Relaxed structures: P41212 SiO2(001) on Pnma LaBO3(101)

2 cells of SiO2(001) on 1 of LaBO3(101), with [100] along [010]; the film is strained by +3.1% and +1.7% in the plane and −1.1% along its normal. The learned potential PET-MAD placed the film on the substrate, for up to three pairs of terminations. DFT then relaxed up to 6 Å on each side of the interface, with the rest of the substrate held and the rest of the film rigid, and the same atoms of each slab alone.

The interface (16 B, 16 La, 92 O and 22 Si atoms), relaxed in r2SCAN+rVV10:
146
Lattice="5.1083 0 0 0 10.0764 0 0 0 50.4" pbc="T T F"
O 2.606 9.908 6.621
O 5.049 9.9 6.615
B 3.83 0.333 6.959
La 1.274 1.937 7.084
O 0.097 4.09 7.421
O 2.449 4.072 7.448
O 3.836 1.513 7.712
B 1.275 4.732 7.68
La 1.276 8.255 7.734
O 3.832 7.54 8.288
O 1.282 5.943 8.353
La 3.829 5.213 9.111
B 3.832 8.566 9.188
O 1.279 1.774 9.372
O 2.65 9.143 9.597
O 5.015 9.141 9.596
B 1.279 2.987 10.045
La 3.833 1.369 10.135
O 0.093 3.537 10.438
O 2.465 3.531 10.451
O 2.644 6.494 11.266
O 5.018 6.494 11.265
La 1.278 8.622 11.623
B 3.831 7.037 11.694
O 0.091 0.855 12.109
O 2.463 0.855 12.109
La 1.277 4.754 12.409
O 3.831 8.205 12.413
B 1.277 1.437 12.492
O 3.831 4.145 13.103
O 1.277 2.506 13.349
La 3.831 1.897 14.043
B 3.831 5.214 13.961
O 1.277 8.523 14.039
O 2.645 5.797 14.343
O 5.018 5.797 14.343
La 3.831 8.074 14.846
B 1.277 9.69 14.758
O 0.091 0.17 15.178
O 2.463 0.17 15.178
O 2.645 3.136 16.019
O 5.018 3.136 16.019
B 3.831 3.692 16.44
La 1.277 5.308 16.351
O 0.091 7.585 16.854
O 2.463 7.585 16.854
La 1.277 1.408 17.154
O 3.831 4.859 17.158
B 1.277 8.168 17.237
O 3.831 0.799 17.848
O 1.277 9.237 18.095
B 3.831 1.868 18.706
O 1.277 5.177 18.784
La 3.831 8.628 18.789
O 2.645 2.451 19.088
O 5.018 2.451 19.088
B 1.271 6.338 19.518
La 3.825 4.728 19.581
O 0.086 6.886 19.945
O 2.452 6.903 19.943
O 2.639 9.832 20.719
O 5.006 9.841 20.917
La 1.262 1.943 21.084
B 3.786 0.321 21.231
O 2.416 4.251 21.488
O 0.062 4.198 21.668
O 3.715 1.504 21.91
B 1.262 4.802 21.969
La 1.337 8.123 21.962
O 3.844 7.513 22.592
O 1.299 5.873 22.827
O 1.057 1.639 23.493
La 3.786 5.276 23.471
B 3.817 8.39 23.647
O 2.772 9.234 23.776
B 1.192 2.82 24.153
O 2.368 3.446 24.286
La 3.624 1.327 24.366
O 4.959 8.404 24.458
O 0.007 3.332 24.715
O 4.403 5.551 25.682
O 4.992 0.484 25.962
Si 0.051 8.984 26.031
Si 4.829 4.118 26.176
O 1.491 8.451 26.533
O 3.595 3.239 26.794
O 4.039 8.323 27.001
O 1 3.817 27.081
Si 2.619 8.666 27.671
Si 2.422 3.708 27.813
O 2.569 0.126 28.199
O 2.77 5.173 28.369
O 2.376 2.64 29.008
O 2.388 7.709 28.953
Si 2.269 1.095 29.458
Si 2.297 6.204 29.515
O 0.758 0.875 29.973
O 0.768 5.927 29.971
O 3.319 0.835 30.66
O 3.31 5.973 30.752
Si 4.833 0.62 31.182
Si 4.833 5.658 31.182
O 5.016 4.12 31.639
O 5.016 9.158 31.639
O 0.032 1.601 32.428
O 0.032 6.639 32.428
Si 0.215 3.14 32.885
Si 0.215 8.178 32.885
O 1.743 3.356 33.362
O 1.743 8.394 33.362
O 4.296 3.455 34.092
O 4.296 8.493 34.092
Si 2.768 3.671 34.57
Si 2.768 8.709 34.57
O 2.586 0.172 35.025
O 2.586 5.21 35.025
O 2.462 2.691 35.818
O 2.462 7.729 35.818
Si 2.28 1.151 36.273
Si 2.28 6.19 36.273
O 0.752 0.935 36.752
O 0.752 5.973 36.752
O 3.306 0.837 37.481
O 3.306 5.875 37.481
Si 4.833 0.62 37.959
Si 4.833 5.658 37.959
O 5.016 4.12 38.416
O 5.016 9.158 38.416
O 0.004 1.601 39.214
O 0.004 6.639 39.214
Si 0.173 3.141 39.672
Si 0.173 8.18 39.672
O 1.675 3.345 40.213
O 1.675 8.384 40.213
O 4.229 3.472 40.848
O 4.229 8.51 40.848
Si 2.72 3.625 41.402
Si 2.72 8.663 41.402
O 2.47 0.092 41.937
O 2.47 5.13 41.937
O 2.545 2.564 42.612
O 2.545 7.602 42.612
Si 3.222 1.139 42.906
Si 3.222 6.177 42.906
O 4.412 0.83 43.782
O 4.412 5.868 43.782

The strained slab of P41212 SiO2(001) alone (44 O and 22 Si atoms), relaxed in r2SCAN+rVV10:
66
Lattice="5.1083 0 0 0 10.0764 0 0 0 33.6" pbc="T T F"
O 0.18 2.955 7.23
Si 4.89 2.769 8.68
O 4.909 1.027 9.079
O 3.51 8.69 9.145
O 3.389 3.132 9.24
Si 4.81 9.593 9.203
O 0.934 8.669 9.54
O 0.777 3.291 9.901
Si 2.3 3.54 10.319
Si 2.361 8.751 10.312
O 2.511 5.085 10.799
O 2.585 0.126 10.95
O 2.487 7.604 11.398
O 2.551 2.668 11.697
Si 2.276 6.098 12.008
Si 2.277 1.174 12.159
O 0.724 0.929 12.556
O 0.776 6.004 12.596
O 3.332 5.91 13.222
O 3.277 0.81 13.368
Si 4.828 0.634 13.781
Si 4.828 5.672 13.781
O 5.011 4.134 14.238
O 5.011 9.172 14.238
O 0.026 1.615 15.027
O 0.026 6.653 15.027
Si 0.209 3.154 15.484
Si 0.209 8.192 15.484
O 1.737 3.369 15.961
O 1.737 8.407 15.961
O 4.291 3.469 16.691
O 4.291 8.507 16.691
Si 2.763 3.685 17.169
Si 2.763 8.723 17.169
O 2.581 0.186 17.624
O 2.581 5.224 17.624
O 2.456 2.705 18.417
O 2.456 7.743 18.417
Si 2.274 1.165 18.872
Si 2.274 6.203 18.872
O 0.746 0.949 19.351
O 0.746 5.987 19.351
O 3.3 0.851 20.08
O 3.3 5.889 20.08
Si 4.828 0.634 20.558
Si 4.828 5.672 20.558
O 5.011 4.134 21.015
O 5.011 9.172 21.015
O 5.107 1.615 21.813
O 5.107 6.653 21.813
Si 0.167 3.155 22.272
Si 0.167 8.193 22.272
O 1.669 3.359 22.812
O 1.669 8.397 22.812
O 4.224 3.485 23.447
O 4.224 8.524 23.447
Si 2.714 3.638 24.002
Si 2.714 8.677 24.002
O 2.465 0.106 24.536
O 2.465 5.144 24.536
O 2.539 2.578 25.211
O 2.539 7.616 25.211
Si 3.216 1.152 25.505
Si 3.216 6.191 25.505
O 4.407 0.843 26.381
O 4.407 5.881 26.381

The interface (16 B, 16 La, 92 O and 22 Si atoms), relaxed in r2SCAN+rVV10:
146
Lattice="5.1083 0 0 0 10.0764 0 0 0 50.4" pbc="T T F"
O 2.606 9.908 6.774
O 5.049 9.9 6.769
B 3.83 0.333 7.113
La 1.274 1.937 7.238
O 0.097 4.09 7.575
O 2.449 4.072 7.601
B 1.275 4.732 7.834
O 3.836 1.513 7.866
La 1.276 8.255 7.887
O 3.832 7.54 8.442
O 1.282 5.943 8.506
La 3.829 5.213 9.264
B 3.832 8.566 9.342
O 1.279 1.774 9.525
O 5.015 9.141 9.75
O 2.65 9.143 9.751
B 1.279 2.987 10.198
La 3.833 1.369 10.289
O 0.093 3.537 10.591
O 2.465 3.531 10.604
O 2.644 6.494 11.42
O 5.018 6.494 11.419
B 3.831 7.037 11.848
La 1.278 8.622 11.777
O 0.091 0.855 12.263
O 2.463 0.855 12.263
B 1.277 1.437 12.645
La 1.277 4.754 12.562
O 3.831 8.205 12.567
O 3.831 4.145 13.257
O 1.277 2.506 13.503
B 3.831 5.214 14.114
La 3.831 1.897 14.197
O 1.277 8.523 14.193
O 2.645 5.797 14.497
O 5.018 5.797 14.497
B 1.277 9.69 14.911
La 3.831 8.074 15
O 0.091 0.17 15.332
O 2.463 0.17 15.332
O 2.645 3.136 16.173
O 5.018 3.136 16.173
La 1.277 5.308 16.505
B 3.831 3.692 16.594
O 0.091 7.585 17.008
O 2.463 7.585 17.008
La 1.277 1.408 17.308
O 3.831 4.859 17.312
B 1.277 8.168 17.391
O 3.831 0.799 18.002
O 1.277 9.237 18.248
B 3.831 1.868 18.86
O 1.277 5.177 18.938
La 3.831 8.628 18.943
O 2.645 2.451 19.242
O 5.018 2.451 19.242
La 3.838 4.724 19.739
B 1.285 6.336 19.674
O 0.104 6.897 20.105
O 2.47 6.883 20.097
O 5.018 9.834 20.861
O 2.65 9.825 21.067
La 1.29 1.942 21.238
B 3.867 0.319 21.365
O 0.134 4.227 21.66
O 2.489 4.205 21.82
O 3.92 1.516 22.022
B 1.284 4.794 22.13
La 1.213 8.116 22.116
O 3.79 7.506 22.779
O 1.237 5.861 22.993
La 3.862 5.268 23.64
O 1.475 1.68 23.665
B 3.844 8.438 23.782
O 4.905 9.269 23.86
B 1.312 2.84 24.361
La 3.971 1.336 24.474
O 0.112 3.419 24.52
O 2.704 8.559 24.588
O 2.483 3.369 24.927
O 3.159 5.649 25.792
O 2.818 0.534 26.223
Si 2.525 9.05 26.198
Si 2.667 4.26 26.356
O 1.021 8.631 26.608
O 1.265 4.096 27.108
O 3.586 8.266 27.137
O 3.797 3.447 27.176
Si 5.061 8.323 27.781
Si 0.081 3.454 27.987
O 0.346 1.912 28.373
O 0.282 6.867 28.406
O 0.054 9.443 28.954
O 5.107 4.354 29.319
Si 5.048 0.866 29.548
Si 5.018 5.929 29.661
O 3.546 1.121 30.093
O 3.476 6.187 30.064
O 0.982 1.091 30.769
O 0.931 6.23 30.868
Si 2.476 1.402 31.291
Si 2.476 6.44 31.291
O 2.66 2.94 31.748
O 2.66 7.979 31.748
O 2.783 0.421 32.537
O 2.783 5.459 32.537
Si 2.966 3.921 32.995
Si 2.966 8.959 32.995
O 4.494 3.705 33.471
O 4.494 8.743 33.471
O 1.939 3.606 34.201
O 1.939 8.644 34.201
Si 0.411 3.39 34.68
Si 0.411 8.428 34.68
O 0.23 1.85 35.135
O 0.23 6.888 35.135
O 0.105 4.37 35.927
O 0.105 9.408 35.927
Si 5.031 0.871 36.383
Si 5.031 5.909 36.383
O 3.503 1.087 36.862
O 3.503 6.126 36.862
O 0.949 1.185 37.59
O 0.949 6.224 37.59
Si 2.476 1.402 38.068
Si 2.476 6.44 38.068
O 2.66 2.94 38.526
O 2.66 7.979 38.526
O 2.786 0.424 39.319
O 2.786 5.462 39.319
Si 2.944 3.919 39.776
Si 2.944 8.957 39.776
O 4.463 3.691 40.274
O 4.463 8.729 40.274
O 1.908 3.634 40.979
O 1.908 8.672 40.979
Si 0.396 3.437 41.487
Si 0.396 8.475 41.487
O 0.26 1.909 42.001
O 0.26 6.947 42.001
O 0.04 4.469 42.683
O 0.04 9.507 42.683
Si 4.502 0.884 42.878
Si 4.502 5.922 42.878
O 3.233 1.214 43.631
O 3.233 6.252 43.631

The strained slab of P41212 SiO2(001) alone (44 O and 22 Si atoms), relaxed in r2SCAN+rVV10:
66
Lattice="5.1083 0 0 0 10.0764 0 0 0 32" pbc="T T F"
O 2.982 2.781 6.52
Si 2.608 2.886 7.985
O 1.17 3.488 8.509
O 2.559 1.215 8.647
O 1.076 8.967 8.644
Si 2.428 9.78 8.742
O 3.643 3.534 9.102
O 3.625 8.807 9.065
Si 0.035 3.371 9.612
Si 5.073 8.519 9.759
O 0.118 6.993 10.171
O 0.218 1.887 10.289
O 0.227 4.452 10.829
O 0.168 9.459 11.044
Si 5.036 5.916 11.393
Si 5.024 0.924 11.511
O 3.465 1.028 11.933
O 3.533 6.099 11.963
O 0.971 6.241 12.591
O 0.92 1.187 12.74
Si 2.472 1.382 13.15
Si 2.472 6.42 13.15
O 2.655 2.92 13.607
O 2.655 7.958 13.607
O 2.779 0.401 14.396
O 2.779 5.439 14.396
Si 2.962 3.9 14.854
Si 2.962 8.938 14.854
O 4.49 3.685 15.33
O 4.49 8.723 15.33
O 1.935 3.585 16.061
O 1.935 8.623 16.061
Si 0.407 3.369 16.539
Si 0.407 8.407 16.539
O 0.225 1.829 16.994
O 0.225 6.868 16.994
O 0.101 4.349 17.786
O 0.101 9.387 17.786
Si 5.027 0.85 18.242
Si 5.027 5.889 18.242
O 3.499 1.067 18.721
O 3.499 6.105 18.721
O 0.945 1.165 19.45
O 0.945 6.203 19.45
Si 2.472 1.382 19.927
Si 2.472 6.42 19.927
O 2.655 2.92 20.385
O 2.655 7.958 20.385
O 2.782 0.404 21.178
O 2.782 5.442 21.178
Si 2.94 3.899 21.635
Si 2.94 8.937 21.635
O 4.459 3.671 22.133
O 4.459 8.709 22.133
O 1.904 3.613 22.838
O 1.904 8.651 22.838
Si 0.391 3.416 23.346
Si 0.391 8.455 23.346
O 0.256 1.888 23.86
O 0.256 6.927 23.86
O 0.035 4.448 24.542
O 0.035 9.486 24.542
Si 4.497 0.863 24.737
Si 4.497 5.902 24.737
O 3.228 1.193 25.49
O 3.228 6.231 25.49
